Relaxed structures from a DFT study of In on Al's site at the I1 stacking fault on (0001) in AlN (P63mc)

They can include metastable forms and reference structures, such as a clean host or a free molecule. Learned potentials proposed many of the starting structures, and made any amorphous part.

A guest at one site (Al131InN132), relaxed in r2SCAN:
264
Lattice="9.3213 -5.3817 0 0 10.7633 0 -1.5536 0.8969 27.4203" pbc="T T T"
N 4.661 -2.69 1.877
N 7.769 -2.691 1.879
N 0.001 0.001 1.879
N 3.107 0 1.879
N 6.214 0.001 1.877
N 1.554 2.69 1.879
N 4.661 2.691 1.879
N 7.769 2.691 1.877
N 0.001 5.381 1.878
N 3.108 5.381 1.877
N 6.215 5.382 1.878
N 1.554 8.073 1.879
Al 7.769 -4.485 2.469
Al 3.108 -1.793 2.469
Al 6.215 -1.794 2.466
Al 1.554 0.897 2.471
Al 4.661 0.897 2.469
Al 7.768 0.897 2.467
Al 0.001 3.588 2.469
Al 3.107 3.588 2.469
Al 6.215 3.588 2.466
Al 1.554 6.279 2.466
Al 4.661 6.279 2.467
Al 0.001 8.97 2.469
N 7.769 -4.485 4.367
N 3.108 -1.792 4.367
N 6.215 -1.794 4.361
N 1.554 0.897 4.369
N 4.66 0.896 4.367
N 7.768 0.897 4.362
N 0.002 3.588 4.367
N 3.106 3.588 4.367
N 6.215 3.588 4.361
N 1.554 6.279 4.361
N 4.661 6.279 4.362
N 0 8.971 4.367
Al 4.663 -2.691 4.953
Al 7.767 -2.69 4.953
Al 0.001 0.001 4.96
Al 3.107 0.001 4.961
Al 6.216 -0.001 4.953
Al 1.554 2.69 4.96
Al 4.662 2.692 4.953
Al 7.767 2.691 4.953
Al 0.001 5.383 4.953
Al 3.107 5.383 4.953
Al 6.214 5.381 4.953
Al 1.554 8.071 4.953
N 4.664 -2.691 6.848
N 7.765 -2.689 6.847
N 6.217 -0.002 6.848
N 4.664 2.693 6.847
N 7.765 2.69 6.848
N 0.001 5.385 6.848
N 3.107 5.385 6.848
N 6.212 5.38 6.848
N 1.554 8.07 6.847
N 0.001 0.001 6.861
N 3.107 0.001 6.861
N 1.554 2.69 6.861
Al 7.761 -4.481 7.437
Al 6.214 -1.793 7.444
Al 4.668 0.901 7.437
Al 7.768 0.897 7.442
Al -0.006 3.593 7.437
Al 3.114 3.593 7.437
Al 6.216 3.589 7.444
Al 1.554 6.278 7.444
Al 4.661 6.279 7.442
Al 0 8.962 7.437
Al 3.108 8.962 7.437
Al 1.554 0.897 7.459
N 6.213 -1.792 9.344
N 4.676 0.903 9.328
N 7.768 0.897 9.337
N -0.012 3.598 9.328
N 3.12 3.598 9.328
N 6.216 3.589 9.344
N 1.554 6.277 9.344
N 4.661 6.279 9.337
N 7.753 6.285 9.328
N -0.002 8.954 9.328
N 3.11 8.954 9.328
N 1.554 0.898 9.376
Al 7.768 -2.69 9.933
Al 3.139 -0.018 9.907
Al 6.221 0 9.936
Al 1.554 2.728 9.907
Al 4.661 2.692 9.933
Al 7.764 2.686 9.936
Al -0.003 5.388 9.936
Al 3.111 5.388 9.936
Al 6.208 5.382 9.936
Al 1.554 8.073 9.933
Al 4.665 8.067 9.936
Al -0.031 10.746 9.907
N 7.775 -2.694 11.838
N 3.272 -0.094 11.779
N 6.244 -0.008 11.837
N 4.654 2.688 11.838
N 7.746 2.67 11.837
N 1.554 2.882 11.779
N -0.007 5.412 11.837
N 3.115 5.412 11.837
N 6.185 5.374 11.837
N 1.554 8.081 11.838
N 4.683 8.052 11.837
N -0.165 10.669 11.779
Al 6.22 -1.796 12.432
In 1.553 0.898 12.444
Al 4.707 0.893 12.434
Al 7.768 0.898 12.439
Al -0.019 3.631 12.434
Al 3.127 3.631 12.434
Al 6.209 3.585 12.432
Al 1.554 6.285 12.432
Al 4.661 6.279 12.439
Al 7.721 6.275 12.434
Al -0.027 8.932 12.434
Al 3.135 8.932 12.434
N 6.212 -1.792 14.348
N 6.217 3.59 14.348
N 1.554 6.277 14.348
N 7.767 -4.481 14.351
N 4.663 0.901 14.351
N 7.768 0.898 14.353
N -0.003 3.588 14.351
N 3.111 3.588 14.351
N 4.661 6.279 14.353
N 0.003 8.967 14.351
N 3.105 8.967 14.351
N 1.554 0.898 14.566
Al 6.211 -3.585 14.959
Al 4.659 -0.895 14.956
Al 7.764 -0.894 14.959
Al -0.022 1.808 15.002
Al 3.13 1.808 15.002
Al 6.218 1.797 14.959
Al 1.554 4.483 14.956
Al 4.665 4.487 14.959
Al 7.77 4.487 14.956
Al 0.001 7.172 14.959
Al 3.107 7.172 14.959
Al 1.554 9.841 15.002
N 6.212 -3.586 16.857
N 4.66 -0.896 16.857
N 7.766 -0.895 16.857
N -0.017 1.804 16.89
N 3.125 1.804 16.89
N 6.217 1.795 16.857
N 1.554 4.484 16.857
N 4.663 4.487 16.857
N 7.77 4.486 16.857
N 0 7.173 16.857
N 3.108 7.173 16.857
N 1.554 9.847 16.89
Al 6.214 -1.793 17.45
Al 1.554 0.897 17.439
Al 7.768 0.897 17.45
Al 6.215 3.589 17.45
Al 1.554 6.278 17.45
Al 4.661 6.279 17.45
Al 4.669 0.896 17.462
Al -0.002 3.596 17.462
Al 3.111 3.596 17.462
Al 7.76 6.278 17.462
Al -0.004 8.964 17.462
Al 3.113 8.964 17.462
N 6.216 -1.794 19.348
N 1.554 0.897 19.345
N 7.768 0.897 19.348
N 6.214 3.588 19.348
N 1.554 6.28 19.348
N 4.661 6.279 19.348
N 3.112 -1.796 19.355
N 4.666 0.895 19.355
N 0.001 3.593 19.355
N 3.108 3.593 19.355
N 7.764 6.276 19.355
N -0.004 8.967 19.355
Al 6.213 -3.587 19.943
Al 1.554 -0.896 19.936
Al 4.664 -0.898 19.945
Al 7.767 -0.895 19.943
Al 0.001 1.794 19.936
Al 3.107 1.794 19.936
Al 6.217 1.795 19.943
Al 1.554 4.488 19.945
Al 4.663 4.486 19.943
Al 7.766 4.484 19.945
Al 0 7.174 19.943
Al 3.108 7.174 19.943
N 6.214 -3.587 21.839
N 1.554 -0.897 21.835
N 4.662 -0.897 21.84
N 7.767 -0.896 21.839
N 0 1.794 21.835
N 3.108 1.794 21.835
N 6.216 1.795 21.839
N 1.554 4.486 21.84
N 4.663 4.486 21.839
N 7.768 4.484 21.84
N 0.001 7.174 21.839
N 3.108 7.174 21.839
Al 7.769 -4.484 22.427
Al 3.107 -1.794 22.427
Al 6.215 -1.794 22.431
Al 1.554 0.897 22.425
Al 4.661 0.898 22.427
Al 7.768 0.897 22.43
Al 0 3.588 22.427
Al 3.108 3.588 22.427
Al 6.215 3.588 22.431
Al 1.554 6.279 22.431
Al 4.661 6.279 22.43
Al 0.001 8.97 22.427
N 7.769 -4.484 24.324
N 3.108 -1.794 24.324
N 6.215 -1.794 24.326
N 1.554 0.897 24.323
N 4.661 0.897 24.324
N 7.769 0.897 24.326
N 0.001 3.588 24.324
N 3.108 3.588 24.324
N 6.215 3.588 24.326
N 1.554 6.279 24.326
N 4.661 6.279 24.326
N 0.001 8.97 24.324
Al 6.215 -3.588 24.916
Al 1.554 -0.896 24.914
Al 4.661 -0.897 24.915
Al 7.769 -0.897 24.916
Al 0.001 1.794 24.915
Al 3.107 1.794 24.914
Al 6.215 1.794 24.916
Al 1.554 4.484 24.915
Al 4.661 4.485 24.916
Al 7.769 4.485 24.915
Al 0.001 7.176 24.916
Al 3.108 7.176 24.916
N 6.215 -3.588 26.812
N 1.554 -0.896 26.811
N 4.661 -0.897 26.812
N 7.769 -0.897 26.812
N 0.001 1.794 26.811
N 3.107 1.794 26.811
N 6.215 1.794 26.812
N 1.554 4.484 26.811
N 4.661 4.485 26.812
N 7.769 4.485 26.811
N 0.001 7.176 26.812
N 3.108 7.176 26.812
Al 3.107 -1.793 27.402
Al 6.215 -1.794 27.402
Al -1.552 0.897 27.402
Al 1.554 0.897 27.402
Al 4.661 0.897 27.402
Al 0.001 3.587 27.402
Al 3.107 3.588 27.402
Al 6.215 3.588 27.401
Al -1.553 6.278 27.402
Al 1.554 6.278 27.401
Al 4.662 6.279 27.402
Al 0.001 8.97 27.402

A guest at one site (Al131InN132), relaxed in r2SCAN:
264
Lattice="9.3213 -5.3817 0 0 10.7633 0 -1.5536 0.8969 27.4203" pbc="T T T"
N 4.661 -2.691 1.882
N 7.769 -2.692 1.882
N 0.001 0 1.882
N 3.107 0 1.882
N 6.215 0 1.882
N 1.554 2.69 1.882
N 4.661 2.69 1.882
N 7.769 2.69 1.882
N 0.001 5.381 1.882
N 3.108 5.381 1.882
N 6.215 5.381 1.882
N 1.554 8.072 1.882
Al 7.769 -4.485 2.473
Al 3.108 -1.794 2.472
Al 6.215 -1.795 2.472
Al 1.554 0.896 2.473
Al 4.661 0.896 2.472
Al 7.769 0.896 2.473
Al 0.001 3.587 2.473
Al 3.107 3.587 2.472
Al 6.215 3.587 2.472
Al 1.554 6.278 2.472
Al 4.661 6.278 2.473
Al 0.001 8.969 2.472
N 7.769 -4.485 4.37
N 3.108 -1.794 4.369
N 6.216 -1.795 4.368
N 1.554 0.896 4.37
N 4.661 0.896 4.369
N 7.769 0.897 4.369
N 0.001 3.587 4.37
N 3.107 3.587 4.368
N 6.215 3.587 4.369
N 1.554 6.278 4.369
N 4.661 6.278 4.369
N 0.001 8.97 4.368
Al 4.662 -2.691 4.958
Al 7.769 -2.691 4.961
Al 0.001 0 4.961
Al 3.108 -0.001 4.96
Al 6.215 -0.001 4.958
Al 1.554 2.69 4.961
Al 4.661 2.69 4.958
Al 7.769 2.691 4.958
Al 0.001 5.381 4.96
Al 3.107 5.381 4.958
Al 6.215 5.381 4.96
Al 1.554 8.073 4.958
N 4.662 -2.691 6.854
N 7.769 -2.692 6.859
N 0.001 0 6.859
N 3.108 -0.001 6.858
N 6.216 -0.001 6.854
N 1.554 2.69 6.859
N 4.66 2.69 6.854
N 7.769 2.691 6.854
N 0.001 5.382 6.858
N 3.107 5.38 6.854
N 6.214 5.381 6.858
N 1.554 8.073 6.854
Al 7.768 -4.486 7.449
Al 6.214 -1.794 7.447
Al 1.555 0.896 7.449
Al 4.664 0.897 7.445
Al 7.767 0.898 7.445
Al 0.001 3.588 7.449
Al 3.108 3.587 7.447
Al 6.214 3.585 7.445
Al 1.556 6.28 7.445
Al 4.659 6.279 7.445
Al 0.001 8.969 7.447
Al 3.109 8.967 7.445
N 6.215 -1.794 9.345
N 1.557 0.895 9.347
N 4.667 0.897 9.339
N 7.765 0.902 9.339
N 0.001 3.591 9.347
N 3.107 3.587 9.345
N 6.212 3.582 9.339
N 1.557 6.283 9.339
N 4.655 6.278 9.339
N 7.765 6.276 9.347
N 0.001 8.969 9.345
N 3.111 8.964 9.339
Al 7.768 -2.691 9.935
Al 0.001 -0.001 9.935
Al 3.119 -0.007 9.923
Al 6.218 -0.001 9.937
Al 1.555 2.691 9.935
Al 4.659 2.687 9.937
Al 7.767 2.694 9.937
Al 0.001 5.394 9.923
Al 3.104 5.381 9.937
Al 6.204 5.375 9.923
Al 1.556 8.075 9.937
Al 4.663 8.069 9.937
N 7.772 -2.693 11.835
N 0.001 0.004 11.835
N 3.134 -0.016 11.81
N 6.226 -0.003 11.837
N 1.55 2.688 11.835
N 4.653 2.682 11.837
N 7.766 2.702 11.837
N 0.001 5.412 11.81
N 3.097 5.378 11.837
N 6.188 5.366 11.81
N 1.557 8.083 11.837
N 4.669 8.064 11.837
Al 3.12 -1.798 12.428
Al 6.222 -1.798 12.434
Al 1.585 0.879 12.389
Al 4.671 0.888 12.428
Al 7.771 0.909 12.428
Al 0.001 3.623 12.389
Al 3.101 3.583 12.434
Al 6.203 3.583 12.428
Al 1.552 6.291 12.428
Al 4.652 6.27 12.428
Al 7.737 6.26 12.389
Al 0.001 8.977 12.434
N 1.721 0.8 14.269
N 4.692 0.884 14.342
N 7.764 0.93 14.342
N 6.188 3.567 14.342
N 0.001 3.78 14.269
N 7.601 6.182 14.269
N 1.558 6.311 14.342
N 4.63 6.265 14.342
N 3.134 8.949 14.342
N 6.225 -1.8 14.35
N 3.098 3.582 14.35
N 0.001 8.981 14.35
Al 7.756 -0.852 14.947
In 0 1.793 14.93
Al 3.153 1.782 14.947
Al 1.567 4.53 14.947
Al 7.735 4.451 14.947
Al 6.169 7.164 14.947
Al 1.587 9.832 14.947
Al 4.671 -0.903 14.952
Al 6.215 1.794 14.953
Al 4.652 4.479 14.952
Al 0.001 7.186 14.952
Al 3.108 7.175 14.953
N 1.558 -0.895 16.851
N 4.665 -0.9 16.853
N 7.773 -0.895 16.851
N 3.108 1.789 16.851
N 6.215 1.794 16.854
N 1.55 4.487 16.851
N 4.657 4.482 16.853
N 7.764 4.487 16.851
N 0.001 7.18 16.853
N 3.108 7.175 16.854
N 6.215 7.17 16.851
N 0.001 1.794 17.048
Al 3.112 -1.796 17.448
Al 6.22 -1.797 17.445
Al 4.665 0.894 17.448
Al 7.769 0.901 17.448
Al 3.103 3.585 17.445
Al 6.211 3.586 17.448
Al 1.554 6.282 17.448
Al 4.658 6.276 17.448
Al 0.001 8.975 17.445
Al 1.574 0.885 17.492
Al 0.001 3.611 17.492
Al 7.748 6.267 17.492
N 3.109 -1.796 19.347
N 6.217 -1.796 19.347
N 4.663 0.896 19.347
N 7.768 0.899 19.347
N 3.106 3.586 19.346
N 6.213 3.586 19.347
N 1.555 6.28 19.347
N 4.659 6.278 19.347
N 0.001 8.972 19.346
N 1.57 0.888 19.38
N 0.001 3.605 19.38
N 7.753 6.269 19.38
Al 4.662 -0.898 19.939
Al 0.001 1.793 19.934
Al 6.215 1.793 19.94
Al 4.66 4.484 19.939
Al 0.001 7.176 19.939
Al 3.108 7.175 19.94
Al 7.763 -0.891 19.952
Al 3.115 1.795 19.952
Al 1.559 4.49 19.952
Al 7.766 4.477 19.952
Al 6.207 7.176 19.952
Al 1.557 9.859 19.952
N 6.211 -3.586 21.846
N 4.661 -0.897 21.837
N 7.764 -0.895 21.846
N 0.001 1.793 21.837
N 3.112 1.796 21.846
N 6.215 1.793 21.838
N 1.558 4.487 21.846
N 4.662 4.485 21.837
N 7.768 4.48 21.846
N 0.001 7.174 21.837
N 3.108 7.175 21.838
N 1.554 9.861 21.846
Al 7.769 -4.485 22.427
Al 3.109 -1.796 22.433
Al 6.213 -1.793 22.435
Al 1.554 0.897 22.427
Al 4.663 0.896 22.433
Al 7.768 0.898 22.433
Al 0.001 3.587 22.427
Al 3.11 3.589 22.435
Al 6.213 3.586 22.433
Al 1.554 6.28 22.433
Al 4.66 6.278 22.433
Al 0.001 8.966 22.435
N 7.768 -4.485 24.326
N 3.109 -1.795 24.329
N 6.214 -1.794 24.33
N 1.554 0.896 24.326
N 4.662 0.896 24.329
N 7.769 0.898 24.329
N 0.001 3.588 24.326
N 3.109 3.588 24.33
N 6.214 3.587 24.329
N 1.554 6.279 24.329
N 4.66 6.277 24.329
N 0.001 8.968 24.33
Al 6.215 -3.589 24.918
Al 1.555 -0.897 24.918
Al 4.661 -0.897 24.921
Al 7.769 -0.897 24.918
Al 0.001 1.793 24.916
Al 3.108 1.793 24.918
Al 6.215 1.793 24.92
Al 1.554 4.484 24.918
Al 4.661 4.484 24.921
Al 7.768 4.485 24.918
Al 0.001 7.175 24.921
Al 3.108 7.175 24.92
N 6.215 -3.588 26.815
N 1.554 -0.897 26.815
N 4.661 -0.897 26.817
N 7.769 -0.897 26.815
N 0.001 1.793 26.814
N 3.108 1.793 26.815
N 6.215 1.793 26.816
N 1.554 4.484 26.815
N 4.661 4.484 26.817
N 7.768 4.484 26.815
N 0.001 7.175 26.817
N 3.108 7.175 26.816
Al 3.107 -1.794 27.406
Al 6.215 -1.795 27.406
Al -1.553 0.897 27.405
Al 1.554 0.897 27.405
Al 4.661 0.897 27.406
Al 0 3.587 27.405
Al 3.107 3.587 27.405
Al 6.215 3.587 27.406
Al -1.553 6.278 27.406
Al 1.554 6.278 27.406
Al 4.662 6.278 27.406
Al 0.001 8.969 27.405

A guest at one site (Al131InN132), relaxed in r2SCAN:
264
Lattice="9.3213 -5.3817 0 0 10.7633 0 -1.5536 0.8969 27.4203" pbc="T T T"
N 4.661 -2.691 1.871
N 7.769 -2.69 1.876
N 0.001 0 1.876
N 3.106 0 1.876
N 6.214 0 1.87
N 1.554 2.691 1.878
N 4.66 2.692 1.876
N 7.768 2.691 1.871
N 0 5.38 1.876
N 3.108 5.38 1.876
N 6.214 5.382 1.87
N 1.554 8.072 1.87
Al 6.213 -1.793 2.463
Al 1.554 0.898 2.469
Al 4.662 0.896 2.462
Al 7.766 0.897 2.463
Al 0.001 3.587 2.469
Al 3.107 3.587 2.469
Al 6.216 3.589 2.463
Al 1.554 6.28 2.462
Al 4.662 6.279 2.463
Al 7.767 6.278 2.462
Al 0.001 8.968 2.463
Al 3.107 8.968 2.463
N 6.212 -1.792 4.357
N 1.554 0.897 4.37
N 4.664 0.895 4.355
N 7.764 0.898 4.357
N 0 3.587 4.37
N 3.107 3.587 4.37
N 6.217 3.59 4.357
N 1.554 6.282 4.355
N 4.664 6.28 4.357
N 7.765 6.277 4.355
N 0.001 8.966 4.357
N 3.106 8.966 4.357
Al 7.76 -2.694 4.945
Al 3.114 -0.005 4.945
Al 4.668 2.687 4.945
Al -0.001 5.39 4.945
Al 3.108 5.39 4.945
Al -0.007 10.759 4.945
Al 4.661 -2.691 4.951
Al 6.215 0 4.954
Al 1.553 2.691 4.966
Al 7.768 2.691 4.951
Al 6.214 5.381 4.954
Al 1.554 8.073 4.954
N 4.661 -2.691 6.847
N 7.752 -2.697 6.836
N 3.12 -0.01 6.836
N 4.676 2.684 6.837
N 7.768 2.691 6.847
N -0.002 5.398 6.836
N 3.109 5.398 6.837
N -0.013 10.753 6.836
N 6.215 -0.001 6.854
N 1.553 2.691 6.881
N 6.213 5.381 6.854
N 1.553 8.073 6.854
Al 7.768 -4.485 7.444
Al 6.207 -1.794 7.446
Al 1.553 0.86 7.412
Al 4.66 0.897 7.444
Al 7.764 0.902 7.446
Al -0.032 3.606 7.412
Al 3.138 3.606 7.412
Al 6.221 3.588 7.446
Al 1.553 6.278 7.444
Al 4.664 6.284 7.446
Al -0.003 8.963 7.446
Al 3.11 8.963 7.446
N 6.184 -1.784 9.347
N 1.553 0.705 9.281
N 7.744 0.918 9.347
N 6.244 3.597 9.347
N -0.166 3.683 9.281
N 3.272 3.683 9.281
N 4.684 6.3 9.347
N -0.007 8.938 9.347
N 3.114 8.938 9.347
N 7.778 -4.479 9.35
N 4.65 0.903 9.35
N 1.553 6.267 9.35
Al 4.66 -2.691 9.949
Al 7.723 -2.681 9.943
Al 3.12 -0.044 9.943
Al 6.206 0.004 9.94
In 1.553 2.691 9.941
Al 4.705 2.701 9.943
Al 7.767 2.691 9.949
Al -0.032 5.415 9.943
Al 3.138 5.415 9.943
Al 6.222 5.386 9.94
Al 1.553 8.063 9.94
Al -0.014 10.719 9.943
N 7.768 -2.686 11.849
N 0.004 -0.003 11.849
N 3.103 -0.003 11.848
N 6.21 0.002 11.844
N 4.661 2.696 11.849
N -0.005 5.379 11.848
N 3.111 5.379 11.849
N 6.219 5.384 11.844
N 1.553 8.067 11.844
N 4.661 -2.691 11.851
N 7.768 2.691 11.851
N 1.553 2.691 12.051
Al 7.772 -4.482 12.44
Al 6.211 -1.79 12.444
Al 4.656 0.899 12.44
Al 7.762 0.898 12.444
Al 6.218 3.592 12.444
Al 1.553 6.273 12.44
Al 4.666 6.279 12.444
Al 0.002 8.964 12.444
Al 3.105 8.964 12.444
Al 1.553 0.873 12.494
Al -0.021 3.6 12.494
Al 3.127 3.599 12.494
N 7.771 -4.483 14.353
N 6.212 -1.791 14.355
N 1.554 0.881 14.394
N 4.657 0.899 14.353
N 7.763 0.898 14.355
N -0.014 3.596 14.394
N 3.121 3.596 14.394
N 6.217 3.591 14.355
N 1.554 6.275 14.353
N 4.665 6.279 14.355
N 0.002 8.965 14.355
N 3.106 8.965 14.355
Al 6.217 -3.585 14.959
Al 4.657 -0.896 14.959
Al 7.756 -0.89 14.976
Al -0.001 1.793 14.974
Al 3.108 1.793 14.974
Al 6.212 1.797 14.959
Al 1.554 4.486 14.974
Al 4.672 4.491 14.976
Al 7.772 4.485 14.959
Al -0.001 7.172 14.959
Al 3.108 7.172 14.959
Al 1.554 9.853 14.976
N 6.215 -3.586 16.857
N 4.659 -0.897 16.857
N 7.762 -0.894 16.868
N -0.001 1.793 16.868
N 3.109 1.793 16.868
N 6.213 1.795 16.857
N 1.554 4.486 16.868
N 4.667 4.488 16.868
N 7.77 4.485 16.857
N -0.001 7.174 16.857
N 3.108 7.174 16.857
N 1.554 9.859 16.868
Al 6.211 -1.794 17.453
Al 1.554 0.894 17.452
Al 4.662 0.896 17.453
Al 7.766 0.899 17.453
Al -0.002 3.589 17.452
Al 3.11 3.589 17.452
Al 6.217 3.588 17.453
Al 1.554 6.28 17.452
Al 4.663 6.281 17.453
Al 7.767 6.278 17.452
Al -0.001 8.967 17.453
Al 3.109 8.967 17.453
N 3.108 -1.795 19.349
N 6.213 -1.794 19.349
N 1.554 0.896 19.349
N 4.662 0.896 19.348
N 7.768 0.898 19.349
N -0.001 3.588 19.349
N 3.108 3.588 19.349
N 6.216 3.587 19.349
N 1.554 6.28 19.348
N 4.661 6.28 19.349
N 7.767 6.278 19.348
N -0.001 8.969 19.349
Al 6.214 -3.588 19.94
Al 1.554 -0.898 19.938
Al 4.661 -0.897 19.94
Al 7.767 -0.897 19.938
Al 0 1.794 19.938
Al 3.108 1.794 19.938
Al 6.215 1.794 19.94
Al 1.554 4.485 19.938
Al 4.662 4.485 19.938
Al 7.768 4.485 19.94
Al 0 7.176 19.94
Al 3.108 7.176 19.94
N 6.215 -3.588 21.836
N 1.554 -0.897 21.834
N 4.661 -0.897 21.836
N 7.768 -0.897 21.834
N 0 1.794 21.834
N 3.108 1.794 21.834
N 6.214 1.794 21.836
N 1.554 4.485 21.834
N 4.661 4.485 21.834
N 7.768 4.485 21.836
N 0 7.175 21.836
N 3.107 7.175 21.836
Al 7.768 -4.484 22.426
Al 3.107 -1.794 22.426
Al 6.215 -1.794 22.426
Al 1.554 0.897 22.424
Al 4.661 0.897 22.426
Al 7.768 0.897 22.426
Al 0 3.588 22.424
Al 3.107 3.588 22.424
Al 6.214 3.588 22.426
Al 1.554 6.278 22.426
Al 4.661 6.278 22.426
Al 0 8.969 22.426
N 7.768 -4.484 24.321
N 3.107 -1.794 24.321
N 6.215 -1.794 24.322
N 1.554 0.897 24.321
N 4.661 0.897 24.322
N 7.768 0.897 24.322
N 0 3.588 24.321
N 3.107 3.588 24.321
N 6.214 3.588 24.321
N 1.554 6.278 24.321
N 4.661 6.279 24.322
N 0 8.969 24.322
Al 6.215 -3.588 24.912
Al 1.554 -0.896 24.911
Al 4.661 -0.897 24.911
Al 7.768 -0.897 24.912
Al 0 1.794 24.912
Al 3.107 1.794 24.912
Al 6.215 1.794 24.911
Al 1.554 4.484 24.912
Al 4.661 4.484 24.911
Al 7.768 4.485 24.911
Al 0 7.175 24.912
Al 3.107 7.175 24.911
N 6.215 -3.588 26.808
N 1.554 -0.896 26.807
N 4.661 -0.897 26.807
N 7.769 -0.897 26.809
N 0 1.794 26.808
N 3.107 1.794 26.808
N 6.215 1.794 26.807
N 1.553 4.484 26.808
N 4.66 4.484 26.807
N 7.768 4.485 26.807
N 0 7.175 26.808
N 3.107 7.175 26.807
Al 3.107 -1.794 27.397
Al 6.215 -1.794 27.399
Al -1.553 0.897 27.399
Al 1.553 0.897 27.399
Al 4.661 0.897 27.396
Al 7.768 0.896 27.399
Al 0 3.588 27.401
Al 3.107 3.588 27.399
Al 6.214 3.588 27.397
Al 1.554 6.278 27.399
Al 4.661 6.278 27.396
Al 0 8.97 27.396
